Relaxed structures: amorphous SiO2/HfO2 with an oxide layer of 75% Ba and 25% Pa

Each slab has the added oxide between SiO2 below and HfO2 above. Learned potentials melted, quenched and relaxed it. DFT then relaxed only its middle, for up to 12 steps.

A slab (Ba6Hf24O107Pa2Si24), relaxed in r2SCAN:
163
Lattice="10.5 0 0 0 10.5 0 0 0 30" pbc="T T F"
O 4.816 9.271 5.373
O 5.303 1.534 5.5
O 2.946 6.941 5.596
O 7.318 10.379 5.585
O 1.127 8.597 5.687
O 5.71 4.229 5.801
Si 5.718 0.02 5.947
O 1.994 0.681 6.017
O 5.503 6.865 6.081
Si 4.252 7.87 6.089
O 0.053 6.23 6.164
O 3.381 3.003 6.348
O 7.854 5.862 6.299
Si 1.434 7.113 6.282
O 9.991 10.393 6.29
Si 5.011 2.874 6.382
O 0.699 2.908 6.457
Si 1.025 9.971 6.516
Si 8.499 0.38 6.597
O 8.59 2.023 6.574
Si 6.28 5.552 6.588
Si 2.096 2.129 6.773
Si 9.253 5.872 7.132
Si 9.8 2.844 7.304
O 5.594 0.103 7.57
O 3.852 8.416 7.556
O 9.397 4.352 7.67
O 5.571 2.79 7.926
O 1.685 7.072 7.902
O 1.512 9.627 8.046
O 8.112 10.235 8.04
O 6.005 5.307 8.189
O 2.183 1.842 8.377
O 9.069 6.907 8.395
Si 2.499 8.381 8.438
O 10.091 1.973 8.64
Si 6.66 10.375 8.752
Si 5.738 3.947 9.065
Si 1.045 2.318 9.472
O 6.12 9.029 9.465
O 4.368 3.849 9.845
O 6.734 1.002 9.911
O 7.002 3.611 10.008
O 1.717 3.756 9.959
Si 9.269 7.107 9.958
O 2.592 8.245 10.073
O 0.068 8.024 10.183
O 9.37 5.632 10.631
O 8.101 7.905 10.718
Si 3.104 4.037 10.827
Si 6.527 8.237 10.835
O 0.765 1.65 10.919
Si 7.198 2.245 10.867
O 5.634 6.878 10.853
O 3.198 5.64 11.152
Si 1.307 7.955 11.224
O 8.726 2.104 11.355
Ba 3.957 10.111 11.773
Si 4.471 6.431 11.893
O 6.226 2.24 12.148
Si 10.208 2.242 12.065
Si 9.998 5.445 12.102
O 0.793 6.52 12.085
O 6.288 9.197 12.077
O 3.332 3.158 12.163
O 1.462 9.139 12.25
O 10.464 3.892 12.343
O 3.76 7.636 12.656
O 5.014 5.284 12.917
O 8.921 5.889 13.245
O 10.285 1.317 13.336
Ba 8.351 9.964 13.431
Pa 5.189 3.275 13.774
Ba 2.45 5.692 13.954
O 7.09 4.327 14.517
Si 7.862 5.745 14.508
O 5.413 1.201 14.619
Ba 1.46 10.087 14.65
O 6.851 7.013 14.766
O 9.878 8.589 14.942
O 3.698 3.653 15.022
O 8.757 5.772 15.899
O 8.249 0.67 16.01
O 1.025 6.273 16.07
O 4.143 6.972 16.051
O 0.494 1.155 16.248
Hf 6.303 0.883 16.345
Hf 9.835 7.533 16.504
Hf 6.065 7.554 16.555
O 5.197 9.497 16.649
O 6.38 2.806 16.772
Si 9.563 1.133 16.916
Ba 1.556 3.531 16.93
O 7.838 8.444 17.015
O 1.232 8.684 17.025
Hf 2.534 7.092 17.108
O 9.304 2.708 17.348
Pa 7.767 4.237 17.559
O 6.434 5.953 17.959
O 9.611 0.183 18.282
O 2.492 5.588 18.346
O 6.257 0.448 18.424
O 9.389 5.384 18.446
O 2.759 0.202 18.463
O 9.757 8.187 18.597
Hf 4.51 9.662 18.673
O 3.177 8.098 18.874
O 5.971 8.274 18.989
Hf 7.96 9.332 18.979
Hf 0.987 9.461 18.959
O 1.656 2.768 19.254
O 7.35 3.069 19.339
O 4.498 2.562 19.938
Hf 2.804 1.522 20.084
Hf 6.208 1.645 20.127
Ba 9.848 2.649 20.1
Hf 2.571 6.435 20.136
Hf 6.374 6.554 20.094
Hf 9.726 6.624 20.068
O 1.034 7.853 20.19
O 8.029 7.87 20.33
O 4.564 0.014 20.521
O 1.096 0.207 20.548
O 7.805 0.199 20.523
O 0.875 5.365 20.638
O 7.956 5.403 20.616
O 4.517 5.832 20.553
O 2.726 1.401 22.237
O 6.221 1.397 22.239
O 9.726 1.396 22.244
O 6.223 6.647 22.248
O 9.723 6.646 22.248
O 2.728 6.65 22.245
O 2.72 4.124 22.44
O 6.222 4.123 22.439
O 9.726 4.12 22.439
O 2.722 9.375 22.443
O 6.224 9.369 22.438
O 9.723 9.371 22.434
Hf 0.973 5.235 22.732
Hf 4.472 5.237 22.733
Hf 7.975 5.236 22.73
Hf 0.972 10.487 22.724
Hf 4.474 10.484 22.725
Hf 7.973 10.485 22.725
Hf 2.723 2.647 23.825
Hf 6.221 2.649 23.823
Hf 9.723 2.65 23.826
Hf 2.723 7.9 23.829
Hf 6.224 7.898 23.83
Hf 9.723 7.903 23.827
O 0.981 1.354 24.198
O 4.475 1.354 24.197
O 7.966 1.357 24.195
O 0.979 6.607 24.201
O 4.473 6.604 24.207
O 7.975 6.606 24.203
O 0.971 3.794 24.258
O 4.469 3.794 24.253
O 7.975 3.796 24.25
O 0.969 9.047 24.252
O 4.474 9.044 24.251
O 7.974 9.048 24.251

A slab (Ba6Hf24O107Pa2Si24), relaxed in r2SCAN:
163
Lattice="10.5 0 0 0 10.5 0 0 0 30" pbc="T T F"
O 3.835 1.949 5.42
O 5.42 7.312 5.419
O 4.566 9.791 5.502
O 7.179 9.641 5.58
O 4.214 4.76 5.667
O 2.009 0.063 5.854
O 0.617 8.298 5.911
O 9.753 10.49 5.912
O 0.619 5.64 6.046
O 2.869 7.014 5.958
Si 5.799 8.831 5.985
Si 3.579 0.453 6.063
Si 4.319 6.324 6.162
O 7.817 1.751 6.269
Si 3.627 3.347 6.266
Si 8.202 0.136 6.392
O 2.006 3.444 6.444
Si 0.658 9.84 6.408
Si 1.352 7.005 6.506
O 9.778 3.491 6.554
Si 0.667 4.243 6.876
Si 8.435 2.931 7.254
O 3.978 0.544 7.641
O 5.976 8.555 7.578
O 4.425 3.103 7.662
O 7.401 4.099 7.777
O 4.625 6.351 7.765
O 0.725 9.852 8.017
O 8.092 10.269 7.987
O 1.272 7.04 8.14
Si 4.677 1.736 8.5
O 0.771 4.534 8.475
O 8.822 2.155 8.621
Si 5.634 7.336 8.591
O 6.238 1.427 8.824
Si 7.788 0.97 9.035
O 6.863 6.361 9.041
Si 7.193 4.752 9.287
Si 1.195 5.893 9.295
Si 1.037 10.039 9.553
O 1.066 1.159 9.773
O 3.79 1.832 9.82
O 4.951 8.18 9.83
O 2.436 9.289 9.917
O 8.534 4.565 10.135
O 6.034 4.063 10.221
O 2.559 5.864 10.17
O 0.031 6.08 10.38
O 8.106 0.521 10.531
O 10.333 9.475 10.472
Si 3.775 8.883 10.732
O 0.321 3.46 11.079
Si 9.821 4.797 11.123
Si 0.801 1.933 11.167
Si 3.776 1.423 11.36
Si 9.285 10.301 11.434
O 4.183 10.316 11.503
Si 3.008 6.089 11.747
Si 5.437 3.955 11.764
O 3.493 7.73 11.841
O 2.271 1.751 11.949
O 4.365 5.166 11.865
O 10.226 1.054 12.028
O 4.819 2.443 12.061
O 8.573 9.401 12.495
O 9.408 5.205 12.577
O 6.552 4.162 12.885
Ba 7.677 6.985 12.877
O 2.039 5.925 12.971
Ba 7.154 0.051 14.385
Si 6.812 4.034 14.571
Ba 1.317 1.649 14.69
Ba 2.788 7.834 14.664
O 7.622 2.638 14.825
O 7.587 5.434 14.828
Ba 10.229 5.394 15.034
O 9.587 0.631 15.311
O 5.35 4.05 15.282
O 8.789 8.272 15.267
O 5.311 8.723 15.501
O 1.344 10.099 16.121
O 10.447 3.17 16.198
O 0.776 7.433 16.322
O 2.537 3.19 16.41
O 3.213 6.025 16.369
Hf 9.805 9.416 16.422
Hf 8.734 2.123 16.649
O 7.804 0.148 16.849
O 4.152 0.258 16.939
Hf 4.149 4.246 16.875
Si 4.74 9.261 16.892
O 7.896 3.876 17.134
Ba 7.23 6.822 17.064
O 3.374 8.472 17.411
Hf 1.166 3.279 17.941
Hf 2.296 10.349 17.901
Pa 1.884 6.777 17.989
O 0.263 5.19 18.133
O 10.249 1.658 18.162
O 5.045 2.752 18.173
O 5.763 8.944 18.179
O 5.44 5.249 18.32
O 8.828 8.829 18.314
O 2.797 4.771 18.539
O 0.951 8.897 18.465
O 2.377 1.744 18.606
O 7.706 1.8 18.768
Hf 7.335 10.308 18.791
Hf 7.058 3.875 18.931
O 8.096 5.685 19.189
O 3.354 10.132 19.688
O 3.264 7.071 19.769
Pa 4.176 1.858 19.881
Hf 9.789 5.16 19.993
Hf 4.316 5.265 20.041
Hf 4.647 8.616 20.04
Hf 10.11 8.966 19.987
Hf 9.54 1.78 20.076
O 0.508 3.404 20.17
O 0.292 6.997 20.349
O 8.617 10.401 20.305
O 8.532 3.524 20.358
O 5.866 10.425 20.357
O 0.603 0.116 20.505
O 5.781 3.603 20.524
O 5.722 6.961 20.523
O 3.299 3.499 20.583
O 9.927 1.747 22.126
O 4.672 1.763 22.125
O 4.675 5.253 22.125
O 9.931 5.25 22.127
O 4.674 8.751 22.118
O 9.924 8.756 22.121
O 1.951 1.757 22.324
O 7.2 1.757 22.32
O 1.954 5.254 22.321
O 7.206 5.251 22.314
O 1.951 8.756 22.313
O 7.198 8.752 22.324
Hf 0.836 0.005 22.607
Hf 6.088 0.005 22.606
Hf 0.838 3.505 22.612
Hf 6.085 3.505 22.61
Hf 0.838 7.005 22.605
Hf 6.087 7 22.606
Hf 3.422 1.756 23.711
Hf 8.672 1.752 23.708
Hf 3.423 5.255 23.71
Hf 8.671 5.251 23.708
Hf 3.422 8.755 23.701
Hf 8.674 8.752 23.706
O 2.275 0.003 24.132
O 4.714 0.006 24.073
O 7.525 0.006 24.134
O 9.965 0 24.08
O 2.274 3.508 24.142
O 4.716 3.508 24.085
O 7.524 3.505 24.136
O 9.965 3.501 24.082
O 2.275 7.009 24.131
O 4.715 7.005 24.077
O 7.525 6.998 24.134
O 9.965 7.007 24.074

A slab (Ba6Hf24O107Pa2Si24), relaxed in r2SCAN:
163
Lattice="10.5 0 0 0 10.5 0 0 0 30" pbc="T T F"
O 3.696 0.195 5.43
O 1.957 2.213 5.468
O 0.95 10.071 5.517
O 6.264 9.827 5.63
O 7.103 7.134 5.804
O 8.821 9.131 5.813
Si 2.177 0.62 5.89
O 6.562 4.452 5.898
O 9.173 5.46 5.894
O 1.336 4.87 5.984
O 0.394 7.495 6.145
O 3.919 3.954 6.243
Si 5.102 0.3 6.287
Si 2.313 3.588 6.334
Si 7.601 5.665 6.341
Si 7.304 8.705 6.258
Si 10.387 9.056 6.301
O 5.554 1.892 6.406
Si 0.138 5.901 6.495
Si 5.445 3.518 6.701
O 2.238 0.575 7.499
O 10.259 9.547 7.844
O 4.855 10.169 7.771
O 2.057 3.175 7.882
O 6.982 8.707 7.872
O 7.612 5.646 7.963
O 0.058 5.784 8.109
O 5.776 3.847 8.29
Si 1.889 1.726 8.566
Si 5.565 8.991 8.636
O 4.657 7.613 8.676
O 0.335 1.472 8.963
Si 6.919 4.729 9.095
O 2.187 6.84 9.189
Si 10.296 10.442 9.172
Si 0.886 5.895 9.508
O 8.753 0.183 9.721
O 7.944 3.589 9.684
O 3.837 4.949 9.693
Si 3.728 6.607 9.661
O 2.819 2.155 9.843
O 1.328 4.443 10.104
O 5.92 9.579 10.076
Si 2.832 3.776 10.368
O 6.566 5.685 10.351
O 0.033 6.617 10.696
O 0.232 10.001 10.693
O 6.471 1.731 10.914
Si 7.73 2.76 11.06
Si 6.253 0.147 11.223
O 3.933 7.086 11.197
Si 9.251 0.219 11.371
O 9.046 1.927 11.556
O 3.032 3.572 11.918
Si 7.122 5.574 11.891
O 7.693 10.19 11.934
O 4.924 0.037 12.142
O 7.386 3.971 12.148
O 8.414 6.515 12.212
Si 10.093 6.567 12.271
Si 4.392 6.781 12.722
O 2.28 9.55 12.682
O 5.988 6.302 12.77
O 10.075 0.053 12.958
Ba 0.614 2.934 12.983
O 10.398 8.024 13.033
Si 3.872 9.751 13.123
O 0.05 5.395 13.226
O 4.597 8.299 13.39
Si 0.76 9.433 13.399
O 3.62 5.838 13.706
Ba 7.635 8.761 14.04
Ba 4 3.067 14.187
O 3.919 0.15 14.453
O 6.433 2.092 14.704
O 9.057 3.122 14.718
O 0.966 9.576 15.027
Si 7.508 3.279 15.149
O 7.049 4.803 15.079
O 1.698 1.765 15.17
Ba 9.477 5.729 15.752
Ba 5.12 6.447 15.883
Hf 2.677 0.205 16.021
Ba 9.852 1.092 16.083
O 7.462 10.241 16.242
O 7.634 7.584 16.351
O 3.939 4.281 16.465
O 3.792 8.942 16.533
Hf 6.094 1.171 16.592
O 4.1 1.493 16.708
O 7.496 2.763 16.755
Pa 7.562 8.742 18.053
O 5.702 10.101 18.148
O 2.001 10.154 18.074
O 9.459 9.987 18.233
Pa 3.908 3.502 18.252
O 5.931 4.73 18.328
O 9.291 4.71 18.301
O 9.528 7.423 18.291
O 5.595 7.481 18.333
O 1.996 2.256 18.411
O 1.984 4.801 18.353
O 5.909 2.123 18.464
O 9.367 2.197 18.529
O 2.22 7.559 18.472
Hf 3.951 8.764 18.475
Hf 7.564 3.502 18.776
Hf 0.554 8.756 18.802
Hf 0.455 3.578 18.955
Hf 2.221 0.891 19.901
O 3.987 4.99 19.95
Hf 2.27 6.133 19.935
Hf 5.762 6.118 19.886
Hf 9.233 6.15 19.92
O 7.51 10.203 19.905
Hf 5.726 0.764 19.953
Hf 9.255 0.786 19.953
O 3.917 10.204 19.967
O 7.561 4.96 20.213
O 7.54 7.478 20.186
O 0.538 10.187 20.238
O 3.968 2.209 20.292
O 0.447 4.991 20.35
O 7.524 2.208 20.404
O 0.486 7.51 20.413
O 4.005 7.465 20.372
O 0.517 2.22 20.47
O 2.246 1.076 22.047
O 5.751 1.077 22.047
O 9.249 1.076 22.048
O 2.253 6.327 22.047
O 5.755 6.326 22.044
O 9.251 6.325 22.046
O 2.254 3.604 22.247
O 5.756 3.605 22.244
O 9.254 3.604 22.245
O 2.253 8.855 22.241
O 5.752 8.854 22.238
O 9.254 8.854 22.241
Hf 0.503 2.492 22.533
Hf 4.006 2.494 22.531
Hf 7.504 2.492 22.533
Hf 0.503 7.743 22.528
Hf 4.003 7.743 22.527
Hf 7.503 7.742 22.526
Hf 2.255 5.078 23.633
Hf 5.756 5.081 23.631
Hf 9.254 5.078 23.633
Hf 2.252 10.33 23.631
Hf 5.752 10.327 23.63
Hf 9.251 10.328 23.631
O 0.5 1.124 24.005
O 4 1.125 24.003
O 7.501 1.125 24.008
O 0.504 6.373 24.002
O 4.006 6.375 24
O 7.503 6.377 24.004
O 0.503 3.932 24.061
O 4.007 3.934 24.058
O 7.504 3.935 24.058
O 0.502 9.183 24.053
O 4.003 9.182 24.054
O 7.5 9.184 24.05

A slab (Ba6Hf24O107Pa2Si24), relaxed in r2SCAN:
163
Lattice="10.5 0 0 0 10.5 0 0 0 30" pbc="T T F"
O 8.274 3.358 5.336
O 6.327 1.685 5.417
O 5.627 4.313 5.651
O 10.084 5.055 5.745
O 4.597 10.316 5.777
O 1.891 0.118 5.876
Si 6.782 3.162 5.907
O 0.167 2.249 6.05
Si 9.652 3.538 6.192
O 1.067 7.062 6.198
O 9.02 7.674 6.217
O 9.786 10.264 6.177
Si 5.993 0.391 6.345
O 7.184 9.766 6.279
O 3.271 8.268 6.417
O 3.303 5.57 6.492
Si 3.222 9.884 6.497
Si 0.534 0.724 6.579
Si 10.114 6.482 6.555
Si 8.67 9.215 6.708
Si 4.653 4.762 6.917
Si 2.508 6.942 6.909
O 6.888 3.154 7.536
O 4.352 3.371 7.753
O 9.363 3.619 7.775
O 5.704 0.952 7.869
O 5.41 5.811 7.883
O 3.261 10.345 8.049
O 9.987 6.098 8.147
O 0.81 0.624 8.209
Si 5.638 2.513 8.342
O 8.748 9.251 8.329
O 2.224 7.022 8.502
Si 9.175 4.836 8.814
O 6.569 7.898 8.827
Si 2.168 0.381 9.099
O 7.698 5.417 9.078
Si 6.348 6.304 9.083
Si 7.722 8.834 9.512
O 5.835 2.591 9.902
Si 2.045 7.764 9.946
O 1.84 9.404 9.89
O 2.448 1.626 10.097
O 6.955 10.136 10.13
O 9.951 4.476 10.154
O 5.663 6.204 10.545
O 0.897 6.809 10.639
O 2.012 4.319 10.655
O 3.369 7.504 10.836
O 8.396 8.121 10.813
Si 0.661 5.229 10.982
Si 2.529 2.869 11.235
Si 5.622 2.426 11.505
Si 4.777 7.171 11.509
Si 6.314 9.988 11.627
O 4.082 2.964 11.726
O 5.476 8.615 11.792
O 5.413 0.802 11.899
Ba 9.601 1.524 12.211
O 6.826 3.027 12.315
Si 8.811 8.702 12.337
O 10.168 9.529 12.301
O 1.623 2.563 12.527
O 0.08 5.019 12.456
O 7.598 9.91 12.634
O 4.682 6.333 12.89
O 2.099 6.327 13.645
O 8.695 7.676 13.553
Ba 7.83 5.044 13.774
Hf 1.132 4.365 14.035
Si 3.605 5.922 14.061
O 9.796 3.1 14.262
O 3.31 4.324 14.303
Ba 3.605 1.456 14.357
Ba 0.836 8.384 14.499
O 10.357 0.587 14.816
O 3.266 9.398 15.215
Si 10.478 2.087 15.376
O 1.474 2.765 15.425
O 0.106 5.426 15.409
O 4.148 6.56 15.451
O 6.592 3.852 15.701
Ba 8.11 9.931 15.698
O 5.79 0.409 15.817
Pa 4.397 8.508 16.591
O 6.432 8.125 16.663
O 3.942 1.968 16.891
O 9.811 2.191 16.869
Ba 3.216 4.368 16.943
O 7.875 5.996 17.025
Si 5.263 1.129 17.157
Hf 9.956 5.868 17.214
O 0.304 7.628 17.195
Hf 6.986 4.159 17.466
O 2.819 7.717 17.751
O 6.285 2.143 18.021
O 4.985 10.304 18.146
O 0.891 4.706 18.238
O 8.217 9.405 18.354
O 5.31 4.614 18.533
Hf 7.312 7.589 18.473
O 8.835 4.168 18.577
Hf 10.347 2.727 18.725
O 1.652 10.044 18.776
O 9.211 6.928 18.982
O 5.293 7.714 19.094
Pa 1.319 7.976 19.198
O 1.747 2.49 19.43
O 9.864 1.165 19.772
O 3.072 6.182 19.845
Hf 5.53 2.401 19.98
O 7.074 6.119 20.036
Hf 5.187 9.678 20.087
Hf 8.581 10.205 20.136
O 6.686 0.786 20.247
Hf 1.815 4.643 20.178
Hf 5.053 5.716 20.179
Hf 2.059 0.641 20.291
O 3.984 1.049 20.28
Hf 9.005 5.408 20.273
O 0.493 6.232 20.418
O 3.786 3.823 20.639
O 10.376 9.04 20.609
O 6.851 3.621 20.706
O 10.373 3.782 20.668
O 7.027 8.816 20.668
O 3.311 9.052 20.658
O 1.736 4.962 22.291
O 5.237 4.966 22.292
O 8.728 4.967 22.293
O 1.735 10.211 22.286
O 5.236 10.215 22.288
O 8.727 10.215 22.288
O 1.739 2.436 22.482
O 5.24 2.438 22.488
O 8.738 2.439 22.485
O 1.738 7.685 22.484
O 5.238 7.687 22.488
O 8.737 7.688 22.486
Hf 3.489 3.551 22.773
Hf 6.988 3.556 22.776
Hf 10.489 3.551 22.774
Hf 3.49 8.8 22.771
Hf 6.987 8.805 22.773
Hf 10.489 8.799 22.77
Hf 1.738 0.964 23.869
Hf 5.239 0.965 23.873
Hf 8.737 0.966 23.872
Hf 1.738 6.214 23.874
Hf 5.239 6.215 23.877
Hf 8.737 6.217 23.877
O 3.488 4.92 24.247
O 10.487 4.921 24.245
O 3.487 10.169 24.242
O 6.986 10.171 24.249
O 10.486 10.17 24.239
O 3.488 2.111 24.299
O 6.989 2.113 24.3
O 10.49 2.111 24.298
O 6.986 4.922 24.255
O 3.487 7.362 24.301
O 6.989 7.364 24.302
O 10.489 7.362 24.299

A slab (Ba6Hf24O107Pa2Si24), relaxed in r2SCAN:
163
Lattice="10.5 0 0 0 10.5 0 0 0 30" pbc="T T F"
O 10.432 10.447 5.196
O 2.629 0.649 5.297
O 0.204 5.222 5.294
O 7.85 9.579 5.319
O 2.8 4.302 5.413
O 0.784 2.546 5.474
O 5.471 4.987 5.525
O 8.093 5.905 5.485
O 9.876 7.841 5.647
O 6.049 7.687 5.678
O 5.212 10.276 5.693
Si 1.084 0.961 5.777
Si 1.238 4.073 5.875
Si 9.383 9.387 5.889
O 4.524 2.376 6.009
Si 6.55 6.152 5.992
Si 9.622 6.257 5.994
Si 4.257 4.004 6.109
Si 6.425 9.243 6.077
Si 4.026 0.804 6.165
O 1.032 0.646 7.365
O 1.184 4.244 7.487
O 9.28 9.691 7.494
O 6.723 6.075 7.586
O 9.85 6.064 7.613
O 3.598 0.367 7.699
O 4.113 4.438 7.666
O 6.734 9.429 7.679
O 4.193 6.949 8.385
Si 8.024 10.09 8.443
Si 2.177 0.593 8.487
O 7.815 1.216 8.533
Si 0.467 5.274 8.507
O 5.628 2.714 8.812
Si 5.753 6.556 8.796
O 2.364 2.136 8.997
Si 4.78 4.017 9.087
O 1.737 6.088 9.165
Si 3.023 6.999 9.519
Si 6.742 1.81 9.573
O 10.285 4.449 9.708
O 5.703 5.194 9.669
O 2.462 8.479 9.715
O 1.358 0.029 9.818
O 6.123 7.707 9.87
O 8.273 9.648 9.943
O 5.856 0.623 10.229
O 3.784 3.769 10.35
Si 2.757 2.519 10.482
O 7.517 2.648 10.737
Si 1.425 9.193 10.743
O 3.822 6.84 10.976
O 0.152 8.206 11.025
O 3.49 1.278 11.245
Si 0.331 4.26 11.212
Si 5.198 7.754 11.209
O 1.562 3.199 11.363
Si 4.922 0.429 11.547
O 4.783 9.268 11.627
O 0.7 5.715 11.813
O 8.648 6.669 11.835
O 9.632 3.634 12.096
Si 10.221 7.033 12.121
Si 8.004 3.228 12.171
O 1.954 9.502 12.264
Ba 8.23 10.149 12.3
O 6.022 7.026 12.392
O 7.137 4.575 12.5
O 5.611 1.052 12.806
Si 7.401 6.185 12.801
O 0.348 0.953 13.06
O 8.141 2.097 13.287
Si 1.562 0.022 13.539
Ba 3.97 3.051 13.511
O 0.001 7.423 13.621
O 2.925 0.69 14.096
Ba 2.492 7.205 14.136
Hf 10.187 2.692 14.221
O 7.602 6.554 14.313
O 1.459 3.526 14.625
O 9.022 4.008 14.912
O 1.117 9.634 14.872
O 3.832 5.057 15.138
O 9.758 1.361 15.668
O 5.621 0.257 15.763
Ba 5.707 6.71 15.938
Ba 7.185 2.56 16.002
Ba 9.582 6.179 15.976
O 3.704 2.49 16.19
Pa 3.777 0.364 16.274
Hf 2.406 4.177 16.316
O 3.46 8.524 16.386
O 1.91 6.208 16.504
O 8.649 9.207 16.577
Pa 10.477 10.197 16.669
O 0.435 4.131 17.189
O 7.3 5.128 17.23
O 1.793 0.629 17.579
O 0.695 8.32 17.848
Hf 2.616 7.492 17.855
O 6.226 8.261 17.897
O 6.891 1.09 18.162
Hf 7.544 9.698 18.227
O 9.457 0.489 18.431
O 4.223 0.675 18.489
O 2.592 4.155 18.489
O 4.184 6.283 18.742
O 9.46 6.04 18.986
Hf 0.556 4.419 19.062
Hf 7.665 4.931 19.055
O 9.133 3.484 19.196
O 5.879 3.594 19.168
O 3.458 8.796 19.219
Hf 2.462 0.755 19.481
Hf 10.317 7.808 19.601
Hf 5.194 7.906 19.553
O 8.656 8.766 19.587
Hf 5.715 1.515 19.734
Hf 4.138 4.345 19.745
O 1.339 6.263 19.907
Hf 9.331 1.685 19.962
O 0.992 2.389 19.982
O 6.18 9.819 20.066
O 3.715 2.401 20.223
O 6.684 6.279 20.209
O 1.138 9.771 20.177
O 7.519 1.844 20.682
O 4.967 4.751 21.634
O 5.103 7.926 21.601
O 10.265 0.941 21.723
O 10.465 4.412 21.692
O 10.374 7.817 21.729
O 2.385 7.928 21.807
O 5.197 0.963 21.864
O 2.462 4.466 21.866
O 2.402 0.81 21.952
Hf 1.562 2.674 22.094
Hf 1.355 6.129 22.113
Hf 6.389 9.623 22.1
O 7.657 4.167 22.156
Hf 1.274 9.625 22.177
Hf 6.598 5.993 22.283
O 7.633 8.019 22.327
O 7.708 0.535 22.752
Hf 6.509 2.472 23.242
Hf 3.872 7.901 23.221
Hf 9.236 4.352 23.34
Hf 3.991 4.602 23.375
Hf 9.294 7.694 23.378
Hf 3.924 0.715 23.474
Hf 9.469 1.015 23.473
O 3.148 2.679 23.544
O 0.232 2.678 23.619
O 0.042 6.104 23.682
O 2.729 6.219 23.711
O 5.22 6.431 23.657
O 5.167 9.438 23.67
O 8.102 6.045 23.801
O 2.617 9.562 23.783
O 10.14 9.589 23.826
O 8.319 2.624 24.182
O 5.68 3.958 24.162
O 5.45 1.405 24.482

A slab (Ba6Hf24O107Pa2Si24), relaxed in r2SCAN:
163
Lattice="10.5 0 0 0 10.5 0 0 0 30" pbc="T T F"
O 8.019 7.15 5.373
O 6.321 9.27 5.478
O 5.318 6.712 5.624
O 8.17 0.663 5.828
O 4.869 4.063 5.765
O 5.598 1.404 6
O 0.346 6.641 6.02
Si 6.573 7.713 5.951
O 3.066 2.214 6.178
Si 6.651 0.181 6.265
O 2.818 5.676 6.271
O 0.367 1.914 6.416
Si 4.449 5.534 6.365
Si 9.285 6.987 6.411
Si 4.62 2.615 6.498
O 8.524 3.012 6.597
Si 9.27 1.555 6.693
O 1.88 10.378 6.743
Si 1.857 1.486 6.975
Si 1.638 6.504 7.022
O 9.398 8.479 7.064
O 8.886 5.684 7.293
O 2.342 7.92 7.341
O 6.735 7.722 7.57
Si 8.494 4.187 7.71
O 6.513 10.289 7.863
O 9.37 0.597 8.016
O 4.791 5.529 7.96
Si 1.972 9.331 7.976
O 4.869 2.918 8.099
Si 9.541 9.507 8.319
O 7.057 4.287 8.41
O 1.124 5.967 8.488
O 2.27 1.735 8.563
O 9.59 3.572 8.738
Si 6.81 8.898 8.68
Si 5.484 4.293 8.755
O 0.569 9.319 8.813
O 3.149 9.835 8.968
O 8.334 9.089 9.335
Si 3.287 0.857 9.58
O 4.787 1.162 9.878
O 5.847 8.541 9.903
Si 0.886 6.148 10.061
Si 9.419 4.036 10.344
O 5.407 4.366 10.357
O 9.84 5.602 10.356
O 1.908 5.043 10.724
O 0.923 7.54 10.769
O 7.923 3.878 10.967
O 2.592 0.817 11.098
O 6.88 6.38 11.203
Ba 6.717 0.842 11.28
O 0.015 3.295 11.332
Si 6.049 7.837 11.412
Si 6.574 4.782 11.452
Si 1.379 4.088 11.891
O 4.669 7.532 12.13
O 7.025 8.847 12.18
Ba 9.172 7.448 12.334
Ba 2.491 8.714 12.267
Si 3.174 1.594 12.433
O 2.423 3.023 12.427
O 4.728 1.768 12.744
O 6.045 4.434 12.918
O 0.984 4.94 13.196
O 8.739 5.182 13.45
O 2.531 0.664 13.608
O 7.427 1.878 13.668
O 0.641 7.469 14.045
Ba 10.051 2.654 14.284
Pa 5.922 2.8 14.514
Si 0.967 5.968 14.483
Ba 4.93 6.846 14.69
O 3.226 8.946 14.863
Si 8.675 5.392 15.023
Si 3.104 0.035 15.052
O 2.364 5.911 15.293
O 8.034 6.841 15.4
O 4.495 0.767 15.489
O 4.68 4.033 15.509
O 10.294 5.371 15.499
O 7.976 4.062 15.716
O 1.786 3 15.814
O 1.837 0.289 16.035
O 6.067 8.848 15.96
O 6.686 1.806 16.533
Ba 1.199 8.308 16.745
O 9.838 1.996 16.774
Pa 2.796 4.336 16.947
Hf 5.837 10.483 16.965
Hf 7.373 7.717 17.096
Hf 1.258 1.639 17.44
O 6.028 6.358 17.445
Hf 8.161 2.729 17.461
O 7.597 9.745 17.909
O 3.187 2.03 18.037
O 2.41 6.445 18.071
O 8.798 6.97 18.227
O 1.147 3.727 18.273
O 0.867 10.487 18.471
O 7.67 4.299 18.643
O 4.083 4.403 18.555
O 4.766 10.085 18.552
Hf 5.76 5.256 19.093
O 7.953 1.693 19.194
Si 2.947 6.857 19.551
O 4.585 7.046 19.672
Hf 3.97 2.115 19.887
O 2.487 8.388 19.908
Hf 8.074 10.245 19.962
O 5.763 3.181 20.084
Hf 8.53 7.059 20.148
O 6.877 8.414 20.081
O 9.725 8.665 20.087
Hf 0.944 4.233 20.279
Hf 4.881 9.172 20.296
Hf 0.952 9.788 20.294
O 9.781 3.206 20.39
Hf 7.838 3.428 20.503
O 2.489 3.019 20.598
O 3.086 0.352 20.692
O 6.896 5.658 20.703
O 2.456 5.793 20.656
O 6.229 0.284 20.757
O 9.853 0.491 20.804
O 9.945 5.81 20.771
O 1.11 4.404 22.4
O 4.605 4.405 22.403
O 8.115 4.407 22.402
O 1.105 9.655 22.395
O 4.615 9.656 22.396
O 8.11 9.657 22.395
O 1.114 1.683 22.583
O 4.608 1.684 22.588
O 8.111 1.683 22.588
O 1.111 6.929 22.593
O 4.61 6.931 22.59
O 8.108 6.932 22.591
Hf 2.86 0.566 22.874
Hf 6.359 0.566 22.877
Hf 9.861 0.564 22.875
Hf 2.86 5.812 22.885
Hf 6.359 5.816 22.882
Hf 9.859 5.813 22.885
Hf 1.112 3.148 23.981
Hf 4.609 3.148 23.983
Hf 8.113 3.148 23.982
Hf 1.11 8.399 23.98
Hf 4.611 8.4 23.979
Hf 8.11 8.403 23.98
O 2.857 9.689 24.342
O 2.86 1.996 24.408
O 6.359 2.002 24.404
O 9.863 1.999 24.402
O 2.856 4.439 24.359
O 6.36 4.442 24.353
O 9.864 4.441 24.359
O 2.862 7.249 24.411
O 6.358 7.252 24.408
O 9.858 7.251 24.408
O 6.362 9.695 24.351
O 9.859 9.693 24.35
